Relaxed structures from a DFT study of Ru(dmbd)(CO)3 adsorbed on Ru(0001) precovered with 0.6 dmbd per nm²

They can include metastable forms and reference structures, such as a clean host or a free molecule. Learned potentials proposed many of the starting structures, and made any amorphous part.

A slab (C15H20O3Ru101), relaxed in rev-vdW-DF2 with the first 50 atoms held:
139
Lattice="13.5531 0 0 -6.7765 11.7373 0 0 0 25" pbc="T T F"
Ru 0 1.565 6
Ru 2.711 1.565 6
Ru 5.421 1.565 6
Ru 8.132 1.565 6
Ru 10.842 1.565 6
Ru -1.355 3.912 6
Ru 1.355 3.912 6
Ru 4.066 3.912 6
Ru 6.777 3.912 6
Ru 9.487 3.912 6
Ru -2.711 6.26 6
Ru 0 6.26 6
Ru 2.711 6.26 6
Ru 5.421 6.26 6
Ru 8.132 6.26 6
Ru -4.066 8.607 6
Ru -1.355 8.607 6
Ru 1.355 8.607 6
Ru 4.066 8.607 6
Ru 6.776 8.607 6
Ru -5.421 10.955 6
Ru -2.711 10.955 6
Ru 0 10.955 6
Ru 2.711 10.955 6
Ru 5.421 10.955 6
Ru 1.355 0.782 8.138
Ru 4.066 0.782 8.138
Ru 6.777 0.782 8.138
Ru 9.487 0.782 8.138
Ru 12.198 0.782 8.138
Ru 0 3.13 8.138
Ru 2.711 3.13 8.138
Ru 5.421 3.13 8.138
Ru 8.132 3.13 8.138
Ru 10.843 3.13 8.138
Ru -1.355 5.477 8.138
Ru 1.355 5.477 8.138
Ru 4.066 5.477 8.138
Ru 6.777 5.477 8.138
Ru 9.487 5.477 8.138
Ru -2.711 7.825 8.138
Ru 0 7.825 8.138
Ru 2.711 7.825 8.138
Ru 5.421 7.825 8.138
Ru 8.132 7.825 8.138
Ru -4.066 10.172 8.138
Ru -1.355 10.172 8.138
Ru 1.355 10.172 8.138
Ru 4.066 10.172 8.138
Ru 6.777 10.172 8.138
Ru -4.058 8.619 10.228
Ru 0.006 1.572 10.277
Ru 2.71 1.565 10.264
Ru 5.426 1.557 10.276
Ru 8.136 1.565 10.275
Ru 10.842 1.563 10.279
Ru -1.351 3.904 10.276
Ru 1.358 3.915 10.273
Ru 4.061 3.92 10.269
Ru 6.778 3.91 10.274
Ru 9.484 3.92 10.284
Ru -2.712 6.248 10.255
Ru 8.134 6.245 10.257
Ru 0 6.265 10.291
Ru 2.707 6.256 10.266
Ru 5.408 6.259 10.292
Ru -1.335 8.612 10.251
Ru 1.356 8.607 10.266
Ru 4.067 8.6 10.284
Ru 6.773 8.611 10.258
Ru -5.416 10.947 10.286
Ru -2.724 10.944 10.303
Ru 0.003 10.944 10.275
Ru 2.719 10.957 10.276
Ru 5.419 10.957 10.272
Ru 1.312 0.783 12.33
Ru 4.095 0.77 12.34
Ru 6.813 0.756 12.337
Ru 9.486 0.779 12.339
Ru 12.208 0.784 12.337
Ru -0.02 3.115 12.335
Ru 5.455 3.087 12.347
Ru 8.129 3.098 12.328
Ru 10.855 3.106 12.336
Ru -1.358 5.445 12.325
Ru 6.783 5.46 12.312
Ru -2.735 7.802 12.321
Ru 8.126 7.793 12.339
Ru 2.69 7.859 12.325
Ru 1.388 10.184 12.339
Ru 4.058 10.18 12.333
Ru 6.756 10.203 12.327
Ru 2.723 3.119 12.412
Ru 9.495 5.446 12.434
Ru 1.316 5.503 12.353
Ru 4.085 5.501 12.431
Ru 0.018 7.828 12.419
Ru 5.418 7.86 12.358
Ru -1.34 10.232 12.395
Ru -4.088 10.185 12.502
C -1.399 8.577 13.695
C 4.04 2.502 14.141
C 7.588 8.188 14.25
H 5.082 2.924 14.324
C 2.93 3.366 14.549
H 1.003 5.481 14.48
Ru -4.03 8.274 14.55
H 4.011 1.481 14.574
C 3.126 4.821 14.598
C 9.461 5.021 14.617
C 4.408 5.452 14.6
C -4.077 10.329 14.581
H 10.081 4.116 14.74
O 6.474 8.292 14.731
H 8.413 4.762 14.815
H 5.291 4.856 14.848
H -1.499 5.9 14.82
O -1.736 8.701 14.888
H 4.45 6.473 14.992
C 1.953 5.648 15.062
H 2.179 6.721 15.053
H 1.742 1.681 15.203
H 0.855 3.22 15.216
C 1.837 2.757 15.4
C 9.981 6.139 15.428
O -4.057 11.173 15.413
C -2.1 6.005 15.747
H 7.182 5.979 15.816
H 1.668 5.358 16.091
H -1.969 5.069 16.319
H -1.681 6.834 16.323
C 9.11 6.924 16.279
H 2.077 2.881 16.474
C 7.729 6.441 16.646
C -3.99 8.173 16.774
H -2.934 8.388 16.936
H 7.114 7.26 17.039
H 7.839 5.678 17.436
H -4.685 8.78 17.357

A slab (C15H20O3Ru101), relaxed in rev-vdW-DF2 with the first 50 atoms held:
139
Lattice="13.5531 0 0 -6.7765 11.7373 0 0 0 25" pbc="T T F"
Ru 0 1.565 6
Ru 2.711 1.565 6
Ru 5.421 1.565 6
Ru 8.132 1.565 6
Ru 10.842 1.565 6
Ru -1.355 3.912 6
Ru 1.355 3.912 6
Ru 4.066 3.912 6
Ru 6.777 3.912 6
Ru 9.487 3.912 6
Ru -2.711 6.26 6
Ru 0 6.26 6
Ru 2.711 6.26 6
Ru 5.421 6.26 6
Ru 8.132 6.26 6
Ru -4.066 8.607 6
Ru -1.355 8.607 6
Ru 1.355 8.607 6
Ru 4.066 8.607 6
Ru 6.776 8.607 6
Ru -5.421 10.955 6
Ru -2.711 10.955 6
Ru 0 10.955 6
Ru 2.711 10.955 6
Ru 5.421 10.955 6
Ru 1.355 0.782 8.138
Ru 4.066 0.782 8.138
Ru 6.777 0.782 8.138
Ru 9.487 0.782 8.138
Ru 12.198 0.782 8.138
Ru 0 3.13 8.138
Ru 2.711 3.13 8.138
Ru 5.421 3.13 8.138
Ru 8.132 3.13 8.138
Ru 10.843 3.13 8.138
Ru -1.355 5.477 8.138
Ru 1.355 5.477 8.138
Ru 4.066 5.477 8.138
Ru 6.777 5.477 8.138
Ru 9.487 5.477 8.138
Ru -2.711 7.825 8.138
Ru 0 7.825 8.138
Ru 2.711 7.825 8.138
Ru 5.421 7.825 8.138
Ru 8.132 7.825 8.138
Ru -4.066 10.172 8.138
Ru -1.355 10.172 8.138
Ru 1.355 10.172 8.138
Ru 4.066 10.172 8.138
Ru 6.777 10.172 8.138
Ru -4.046 8.612 10.228
Ru -0.003 1.568 10.269
Ru 2.709 1.566 10.274
Ru 5.419 1.565 10.257
Ru 8.135 1.568 10.273
Ru 10.842 1.564 10.273
Ru -1.347 3.894 10.29
Ru 1.35 3.91 10.265
Ru 4.066 3.908 10.266
Ru 6.775 3.918 10.295
Ru 9.487 3.908 10.278
Ru -2.725 6.278 10.293
Ru 0.002 6.258 10.255
Ru 2.714 6.269 10.269
Ru 5.428 6.256 10.279
Ru 8.135 6.259 10.276
Ru -1.364 8.61 10.301
Ru 1.359 8.614 10.27
Ru 4.062 8.604 10.282
Ru 6.766 8.605 10.264
Ru -5.422 10.956 10.28
Ru -2.697 10.964 10.274
Ru -0.005 10.956 10.265
Ru 2.705 10.952 10.275
Ru 5.414 10.958 10.277
Ru 1.323 0.754 12.343
Ru 6.804 0.798 12.336
Ru 9.477 0.776 12.338
Ru 12.166 0.762 12.329
Ru 5.448 3.086 12.329
Ru 8.131 3.116 12.341
Ru 10.819 3.114 12.333
Ru 9.476 5.428 12.333
Ru -1.388 5.458 12.317
Ru 1.405 5.505 12.33
Ru 0.022 7.811 12.344
Ru 5.385 7.83 12.323
Ru 2.72 7.87 12.336
Ru 1.348 10.176 12.337
Ru 4.066 10.181 12.341
Ru 6.75 10.169 12.332
Ru 4.074 0.782 12.402
Ru -0.026 3.136 12.426
Ru 2.728 3.133 12.399
Ru 6.784 5.449 12.371
Ru 4.073 5.496 12.353
Ru 8.103 7.819 12.374
Ru -4.115 10.126 12.35
Ru -1.324 10.195 12.413
Ru -2.64 7.798 12.518
C -2.819 10.966 13.724
C 2.626 4.646 14.106
C -1.345 7.036 14.102
H -0.227 7.308 14.209
H 1.731 5.316 14.324
H -1.403 5.92 14.311
C 7.969 7.204 14.268
H 1.657 0.47 14.406
C 2.499 3.247 14.54
H 3.523 5.167 14.519
C 1.168 2.638 14.593
C -0.046 3.397 14.6
Ru -4.363 8.737 14.668
O 7.323 6.342 14.824
H 0.012 4.451 14.882
H 10.08 5.388 14.851
O -3.048 10.775 14.933
C 1.071 1.202 15.032
H -0.924 2.888 15.009
H -0.648 9.482 14.951
H 0.031 0.864 15.091
C -2.065 7.832 15.114
H 4.567 3.146 15.152
H 3.713 1.599 15.312
C 3.6 2.686 15.412
C 7.698 9.586 15.425
C -1.186 8.908 15.723
C 10.101 5.818 15.871
C -3.155 7.293 15.895
H 1.539 1.068 16.024
O 6.802 10.046 16.001
H 9.14 5.59 16.346
H -0.427 8.383 16.332
H -2.653 5.291 16.424
H -1.711 9.621 16.36
H 3.39 2.914 16.475
C -3.881 8.16 16.755
H -3.437 9.064 17.171
H 8.866 7.723 17.347

A slab (C15H20O3Ru101), relaxed in rev-vdW-DF2 with the first 50 atoms held:
139
Lattice="13.5531 0 0 -6.7765 11.7373 0 0 0 25" pbc="T T F"
Ru 0 1.565 6
Ru 2.711 1.565 6
Ru 5.421 1.565 6
Ru 8.132 1.565 6
Ru 10.842 1.565 6
Ru -1.355 3.912 6
Ru 1.355 3.912 6
Ru 4.066 3.912 6
Ru 6.777 3.912 6
Ru 9.487 3.912 6
Ru -2.711 6.26 6
Ru 0 6.26 6
Ru 2.711 6.26 6
Ru 5.421 6.26 6
Ru 8.132 6.26 6
Ru -4.066 8.607 6
Ru -1.355 8.607 6
Ru 1.355 8.607 6
Ru 4.066 8.607 6
Ru 6.776 8.607 6
Ru -5.421 10.955 6
Ru -2.711 10.955 6
Ru 0 10.955 6
Ru 2.711 10.955 6
Ru 5.421 10.955 6
Ru 1.355 0.782 8.138
Ru 4.066 0.782 8.138
Ru 6.777 0.782 8.138
Ru 9.487 0.782 8.138
Ru 12.198 0.782 8.138
Ru 0 3.13 8.138
Ru 2.711 3.13 8.138
Ru 5.421 3.13 8.138
Ru 8.132 3.13 8.138
Ru 10.843 3.13 8.138
Ru -1.355 5.477 8.138
Ru 1.355 5.477 8.138
Ru 4.066 5.477 8.138
Ru 6.777 5.477 8.138
Ru 9.487 5.477 8.138
Ru -2.711 7.825 8.138
Ru 0 7.825 8.138
Ru 2.711 7.825 8.138
Ru 5.421 7.825 8.138
Ru 8.132 7.825 8.138
Ru -4.066 10.172 8.138
Ru -1.355 10.172 8.138
Ru 1.355 10.172 8.138
Ru 4.066 10.172 8.138
Ru 6.777 10.172 8.138
Ru -2.713 6.254 10.243
Ru -4.068 8.621 10.24
Ru 2.713 10.951 10.239
Ru 0.006 1.567 10.264
Ru 2.708 1.567 10.275
Ru 5.415 1.568 10.28
Ru 8.135 1.573 10.277
Ru 10.832 1.555 10.287
Ru -1.352 3.915 10.269
Ru 1.358 3.917 10.284
Ru 4.061 3.912 10.274
Ru 6.772 3.912 10.278
Ru 9.473 3.928 10.273
Ru 0.003 6.265 10.271
Ru 2.701 6.259 10.275
Ru 5.423 6.263 10.289
Ru 8.145 6.254 10.256
Ru -1.345 8.608 10.25
Ru 1.353 8.612 10.269
Ru 4.072 8.593 10.267
Ru 6.779 8.611 10.268
Ru 0.007 10.948 10.275
Ru -5.426 10.961 10.288
Ru -2.717 10.95 10.284
Ru 5.421 10.974 10.292
Ru 1.365 0.81 12.335
Ru 4.085 0.805 12.335
Ru 6.75 0.804 12.331
Ru 2.711 3.132 12.34
Ru 5.426 3.139 12.338
Ru 8.105 3.125 12.323
Ru 0.029 3.152 12.343
Ru 10.851 3.168 12.328
Ru -1.352 5.483 12.324
Ru 1.335 5.487 12.344
Ru 4.057 5.476 12.343
Ru 6.758 5.476 12.328
Ru -2.718 7.805 12.338
Ru 2.697 7.788 12.329
Ru 5.386 7.806 12.323
Ru 4.064 10.143 12.334
Ru 1.354 10.191 12.348
Ru 9.455 0.767 12.446
Ru 9.46 5.481 12.424
Ru 0.04 7.813 12.422
Ru 8.135 7.82 12.387
Ru -1.327 10.227 12.378
Ru 6.738 10.172 12.367
Ru 12.18 0.829 12.461
Ru -4.04 10.246 12.47
C -1.358 8.555 13.703
C 11.935 2.267 14.143
C 7.764 8.81 14.113
C 2.906 11.044 14.1
H 11.079 3.035 14.232
H 3.78 10.292 14.229
C 10.047 0.658 14.518
C 11.53 0.931 14.547
O 6.787 9.461 14.511
C -3.813 10.562 14.522
H -0.727 2.697 14.638
C 9.047 5.348 14.598
Ru -3.929 8.498 14.553
H 2.006 10.595 14.573
H 7.954 5.314 14.724
H 9.448 4.347 14.82
H -1.81 5.829 14.909
O -1.644 8.704 14.905
O -3.709 11.445 15.3
H 8.122 1.107 15.413
C 9.705 6.378 15.433
H -0.138 0.384 15.481
H 9.297 2.433 15.536
C 12.333 0.249 15.631
C 9.187 1.339 15.561
H 6.886 6.743 15.615
H 5.358 10.91 15.681
C -2.425 6.025 15.81
C 8.92 7.284 16.25
H -2.448 5.088 16.397
H -1.909 6.788 16.4
C 7.448 7.066 16.502
H 12.065 0.691 16.609
H 9.48 0.999 16.573
C -3.999 8.444 16.768
H 6.978 7.983 16.882
H -2.935 8.469 17.005
H 7.335 6.28 17.267
H -4.611 9.175 17.299

A slab (C15H20O3Ru101), relaxed in rev-vdW-DF2 with the first 50 atoms held:
139
Lattice="13.5531 0 0 -6.7765 11.7373 0 0 0 25" pbc="T T F"
Ru 0 1.565 6
Ru 2.711 1.565 6
Ru 5.421 1.565 6
Ru 8.132 1.565 6
Ru 10.842 1.565 6
Ru -1.355 3.912 6
Ru 1.355 3.912 6
Ru 4.066 3.912 6
Ru 6.777 3.912 6
Ru 9.487 3.912 6
Ru -2.711 6.26 6
Ru 0 6.26 6
Ru 2.711 6.26 6
Ru 5.421 6.26 6
Ru 8.132 6.26 6
Ru -4.066 8.607 6
Ru -1.355 8.607 6
Ru 1.355 8.607 6
Ru 4.066 8.607 6
Ru 6.776 8.607 6
Ru -5.421 10.955 6
Ru -2.711 10.955 6
Ru 0 10.955 6
Ru 2.711 10.955 6
Ru 5.421 10.955 6
Ru 1.355 0.782 8.138
Ru 4.066 0.782 8.138
Ru 6.777 0.782 8.138
Ru 9.487 0.782 8.138
Ru 12.198 0.782 8.138
Ru 0 3.13 8.138
Ru 2.711 3.13 8.138
Ru 5.421 3.13 8.138
Ru 8.132 3.13 8.138
Ru 10.843 3.13 8.138
Ru -1.355 5.477 8.138
Ru 1.355 5.477 8.138
Ru 4.066 5.477 8.138
Ru 6.777 5.477 8.138
Ru 9.487 5.477 8.138
Ru -2.711 7.825 8.138
Ru 0 7.825 8.138
Ru 2.711 7.825 8.138
Ru 5.421 7.825 8.138
Ru 8.132 7.825 8.138
Ru -4.066 10.172 8.138
Ru -1.355 10.172 8.138
Ru 1.355 10.172 8.138
Ru 4.066 10.172 8.138
Ru 6.777 10.172 8.138
Ru 2.707 1.559 10.235
Ru 8.112 1.572 10.24
Ru 0.005 10.954 10.244
Ru -0.028 1.555 10.322
Ru 5.412 1.56 10.276
Ru 10.856 1.563 10.27
Ru -1.353 3.915 10.265
Ru 1.361 3.901 10.287
Ru 4.065 3.916 10.267
Ru 6.779 3.913 10.271
Ru 9.486 3.923 10.273
Ru -2.71 6.261 10.276
Ru -0.002 6.273 10.276
Ru 2.72 6.252 10.27
Ru 5.425 6.257 10.272
Ru 8.14 6.263 10.278
Ru -4.058 8.608 10.269
Ru -1.345 8.617 10.281
Ru 1.358 8.628 10.275
Ru 4.067 8.586 10.261
Ru 6.783 8.609 10.281
Ru -5.416 10.944 10.276
Ru -2.705 10.954 10.282
Ru 2.715 10.955 10.251
Ru 5.427 10.966 10.266
Ru 1.367 0.763 12.343
Ru 6.77 0.782 12.326
Ru 9.401 0.839 12.346
Ru 5.456 3.147 12.326
Ru 8.099 3.153 12.315
Ru -1.363 5.522 12.327
Ru 1.344 5.501 12.338
Ru 4.106 5.474 12.323
Ru 6.781 5.474 12.335
Ru 9.472 5.501 12.333
Ru -2.693 7.829 12.341
Ru 5.453 7.77 12.318
Ru 8.149 7.803 12.334
Ru -0.032 7.857 12.334
Ru -4.014 10.132 12.326
Ru -1.339 10.181 12.335
Ru 4.096 0.777 12.358
Ru 2.754 3.117 12.417
Ru 10.843 3.187 12.358
Ru 2.718 7.782 12.357
Ru 4.108 10.103 12.381
Ru 6.855 10.147 12.368
Ru 0.044 3.169 12.468
Ru 1.406 10.246 12.463
Ru 12.171 0.768 12.565
C 10.573 1.575 13.866
C 2.612 9.485 13.924
C 5.396 10.796 13.93
C 2.603 1.655 14.076
H 1.738 0.902 14.232
C 0.314 4.583 14.175
H 1.145 5.385 14.252
H 3.521 1.21 14.529
O 10.581 2.676 14.477
C 2.245 3.011 14.49
O 2.617 8.379 14.509
O 6.406 10.308 14.498
C 0.761 3.257 14.552
Ru 3.514 11.337 14.614
H -0.589 4.977 14.672
H 4.179 3.49 15.344
H 3.019 4.832 15.398
H 7.815 0.789 15.532
H 0.128 1.421 15.527
C 3.117 3.739 15.49
C 0.011 2.509 15.629
H -1.06 2.741 15.605
C 8.807 0.593 15.947
H 0.342 10.263 15.902
H 9.32 1.475 16.331
C 2.279 11.021 16.448
H 2.831 3.458 16.522
H 1.442 9.005 16.517
H 5.653 11.457 16.497
C 4.597 11.729 16.464
H 0.412 2.799 16.62
C 1.145 10.053 16.624
C 3.657 10.679 16.711
H 11.159 1.023 16.754
H 3.487 8.511 16.777
H 5.148 9.145 16.841
C 4.113 9.323 17.165
H 0.73 10.194 17.637
H 4.096 9.278 18.267

A slab (C15H20O3Ru101), relaxed in rev-vdW-DF2 with the first 50 atoms held:
139
Lattice="13.5531 0 0 -6.7765 11.7373 0 0 0 25" pbc="T T F"
Ru 0 1.565 6
Ru 2.711 1.565 6
Ru 5.421 1.565 6
Ru 8.132 1.565 6
Ru 10.842 1.565 6
Ru -1.355 3.912 6
Ru 1.355 3.912 6
Ru 4.066 3.912 6
Ru 6.777 3.912 6
Ru 9.487 3.912 6
Ru -2.711 6.26 6
Ru 0 6.26 6
Ru 2.711 6.26 6
Ru 5.421 6.26 6
Ru 8.132 6.26 6
Ru -4.066 8.607 6
Ru -1.355 8.607 6
Ru 1.355 8.607 6
Ru 4.066 8.607 6
Ru 6.776 8.607 6
Ru -5.421 10.955 6
Ru -2.711 10.955 6
Ru 0 10.955 6
Ru 2.711 10.955 6
Ru 5.421 10.955 6
Ru 1.355 0.782 8.138
Ru 4.066 0.782 8.138
Ru 6.777 0.782 8.138
Ru 9.487 0.782 8.138
Ru 12.198 0.782 8.138
Ru 0 3.13 8.138
Ru 2.711 3.13 8.138
Ru 5.421 3.13 8.138
Ru 8.132 3.13 8.138
Ru 10.843 3.13 8.138
Ru -1.355 5.477 8.138
Ru 1.355 5.477 8.138
Ru 4.066 5.477 8.138
Ru 6.777 5.477 8.138
Ru 9.487 5.477 8.138
Ru -2.711 7.825 8.138
Ru 0 7.825 8.138
Ru 2.711 7.825 8.138
Ru 5.421 7.825 8.138
Ru 8.132 7.825 8.138
Ru -4.066 10.172 8.138
Ru -1.355 10.172 8.138
Ru 1.355 10.172 8.138
Ru 4.066 10.172 8.138
Ru 6.777 10.172 8.138
Ru -4.05 8.632 10.217
Ru 0.003 1.573 10.266
Ru 2.712 1.568 10.272
Ru 5.425 1.553 10.268
Ru 8.136 1.571 10.277
Ru 10.844 1.56 10.274
Ru -1.354 3.901 10.279
Ru 1.357 3.912 10.271
Ru 4.062 3.918 10.265
Ru 6.782 3.912 10.288
Ru 9.483 3.92 10.261
Ru 8.137 6.24 10.265
Ru -2.723 6.255 10.28
Ru -0.002 6.268 10.295
Ru 2.706 6.254 10.267
Ru 5.409 6.259 10.292
Ru -1.334 8.613 10.259
Ru 1.355 8.609 10.264
Ru 4.064 8.601 10.287
Ru 6.761 8.61 10.253
Ru -5.416 10.948 10.283
Ru -2.721 10.948 10.302
Ru -0.001 10.948 10.277
Ru 2.716 10.959 10.278
Ru 5.419 10.959 10.273
Ru 1.32 0.762 12.328
Ru 6.812 0.758 12.335
Ru 9.481 0.751 12.334
Ru 12.209 0.781 12.332
Ru -0.01 3.097 12.324
Ru 5.449 3.081 12.343
Ru -1.332 5.455 12.326
Ru 6.775 5.455 12.319
Ru -2.757 7.834 12.329
Ru 8.095 7.805 12.31
Ru 2.687 7.856 12.323
Ru 1.384 10.185 12.34
Ru 4.056 10.181 12.335
Ru 6.764 10.203 12.321
Ru 4.081 0.749 12.353
Ru 2.718 3.112 12.411
Ru 8.12 3.124 12.351
Ru 10.848 3.109 12.358
Ru 1.327 5.499 12.35
Ru 4.088 5.492 12.418
Ru 0.023 7.828 12.408
Ru 5.41 7.858 12.367
Ru -4.098 10.161 12.388
Ru -1.35 10.219 12.42
Ru 9.529 5.482 12.555
C -1.377 8.568 13.717
C 4.029 2.459 14.131
C 9.671 4.026 14.192
C 7.508 7.93 14.209
H 5.058 2.899 14.333
H 10.51 3.249 14.303
H -1.393 4.829 14.425
H 0.91 5.392 14.434
H 4.022 1.423 14.54
C 2.888 3.279 14.551
H 8.742 3.538 14.556
C 3.033 4.734 14.601
C 4.297 5.404 14.592
Ru -4.116 8.004 14.601
O 6.404 7.986 14.726
H 5.186 4.828 14.861
H 7.306 5.182 14.933
C 10.075 5.27 14.874
O -1.649 8.499 14.923
H 4.309 6.424 14.986
C 1.839 5.536 15.056
H 2.059 6.609 15.1
H 1.755 1.541 15.16
H 0.815 3.044 15.199
C -2.001 5.363 15.197
H -1.623 6.384 15.305
C 1.813 2.617 15.384
C -4.285 9.696 15.383
C 9.155 5.996 15.737
C 7.754 5.47 15.901
O -4.433 10.691 15.964
H -1.801 4.812 16.137
H 1.517 5.201 16.059
H 7.097 6.206 16.378
H 2.04 2.726 16.462
H 7.785 4.564 16.533
C -3.957 7.053 16.578
H -2.904 7.177 16.835
H 8.891 7.424 17.324

A slab (C15H20O3Ru101), relaxed in rev-vdW-DF2 with the first 50 atoms held:
139
Lattice="13.5531 0 0 -6.7765 11.7373 0 0 0 30" pbc="T T F"
Ru 0 1.565 6
Ru 2.711 1.565 6
Ru 5.421 1.565 6
Ru 8.132 1.565 6
Ru 10.842 1.565 6
Ru -1.355 3.912 6
Ru 1.355 3.912 6
Ru 4.066 3.912 6
Ru 6.777 3.912 6
Ru 9.487 3.912 6
Ru -2.711 6.26 6
Ru 0 6.26 6
Ru 2.711 6.26 6
Ru 5.421 6.26 6
Ru 8.132 6.26 6
Ru -4.066 8.607 6
Ru -1.355 8.607 6
Ru 1.355 8.607 6
Ru 4.066 8.607 6
Ru 6.776 8.607 6
Ru -5.421 10.955 6
Ru -2.711 10.955 6
Ru 0 10.955 6
Ru 2.711 10.955 6
Ru 5.421 10.955 6
Ru 1.355 0.782 8.138
Ru 4.066 0.782 8.138
Ru 6.777 0.782 8.138
Ru 9.487 0.782 8.138
Ru 12.198 0.782 8.138
Ru 0 3.13 8.138
Ru 2.711 3.13 8.138
Ru 5.421 3.13 8.138
Ru 8.132 3.13 8.138
Ru 10.843 3.13 8.138
Ru -1.355 5.477 8.138
Ru 1.355 5.477 8.138
Ru 4.066 5.477 8.138
Ru 6.777 5.477 8.138
Ru 9.487 5.477 8.138
Ru -2.711 7.825 8.138
Ru 0 7.825 8.138
Ru 2.711 7.825 8.138
Ru 5.421 7.825 8.138
Ru 8.132 7.825 8.138
Ru -4.066 10.172 8.138
Ru -1.355 10.172 8.138
Ru 1.355 10.172 8.138
Ru 4.066 10.172 8.138
Ru 6.777 10.172 8.138
Ru 0.009 1.562 10.283
Ru 2.712 1.563 10.272
Ru 5.426 1.568 10.286
Ru 8.132 1.563 10.275
Ru 10.841 1.567 10.28
Ru -1.355 3.914 10.278
Ru 1.356 3.913 10.27
Ru 4.063 3.912 10.273
Ru 6.774 3.914 10.279
Ru 9.488 3.913 10.273
Ru -2.71 6.258 10.277
Ru 0.001 6.26 10.272
Ru 2.708 6.263 10.275
Ru 5.421 6.26 10.273
Ru 8.133 6.259 10.281
Ru -4.068 8.608 10.273
Ru -1.36 8.611 10.271
Ru 1.356 8.605 10.273
Ru 4.06 8.607 10.272
Ru 6.769 8.6 10.274
Ru -5.423 10.96 10.264
Ru -2.713 10.955 10.274
Ru -0.003 10.952 10.277
Ru 2.711 10.953 10.277
Ru 5.41 10.957 10.271
Ru 6.799 0.778 12.337
Ru 9.489 0.776 12.343
Ru 12.165 0.797 12.331
Ru -0.015 3.149 12.334
Ru 8.132 3.129 12.34
Ru 10.844 3.131 12.339
Ru 2.708 3.172 12.327
Ru 5.43 3.151 12.335
Ru -1.353 5.481 12.343
Ru 1.354 5.477 12.341
Ru 4.065 5.469 12.34
Ru 6.776 5.483 12.339
Ru 9.494 5.468 12.341
Ru -2.675 7.795 12.332
Ru -0.004 7.825 12.339
Ru 2.711 7.825 12.343
Ru 5.383 7.8 12.337
Ru 6.736 10.133 12.344
Ru -1.321 10.152 12.332
Ru 1.35 10.172 12.342
Ru 4.06 10.173 12.34
Ru 1.329 0.806 12.411
Ru 4.108 0.801 12.359
Ru 8.119 7.798 12.359
Ru -4.076 10.156 12.401
C -5.412 9.511 14.123
H 7.116 9.955 14.334
H 4.521 0.667 14.374
H 8.144 8.477 14.538
C -4.264 10.326 14.536
C 2.376 0.046 14.582
C 1.118 0.729 14.59
H 0.215 0.175 14.861
C 3.586 0.84 14.998
H 1.133 1.748 14.986
H 3.383 1.916 15.043
H -3.135 8.587 15.144
H -2.194 10.087 15.201
C -3.194 9.662 15.375
H 3.937 0.515 15.995
H -3.429 9.768 16.451
O 4.033 3.416 17.328
C 4.626 3.358 18.317
O 7.621 5.374 19.235
C 6.843 4.561 19.491
O 7.164 0.669 19.568
C 6.571 1.651 19.687
Ru 5.542 3.244 20
H 1.995 3.911 20.044
H 3.054 1.797 20.417
H 2.768 5.451 20.489
C 2.537 4.438 20.84
C 3.854 2.242 21.012
C 3.759 3.662 21.252
H 4.443 6.36 21.399
H 1.851 4.528 21.7
H 4.249 1.58 21.784
C 4.901 4.276 21.858
C 4.985 5.752 22.134
C 6.011 3.402 22.152
H 6.032 6.082 22.153
H 6.939 3.883 22.466
H 5.838 2.431 22.62
H 4.555 5.965 23.128
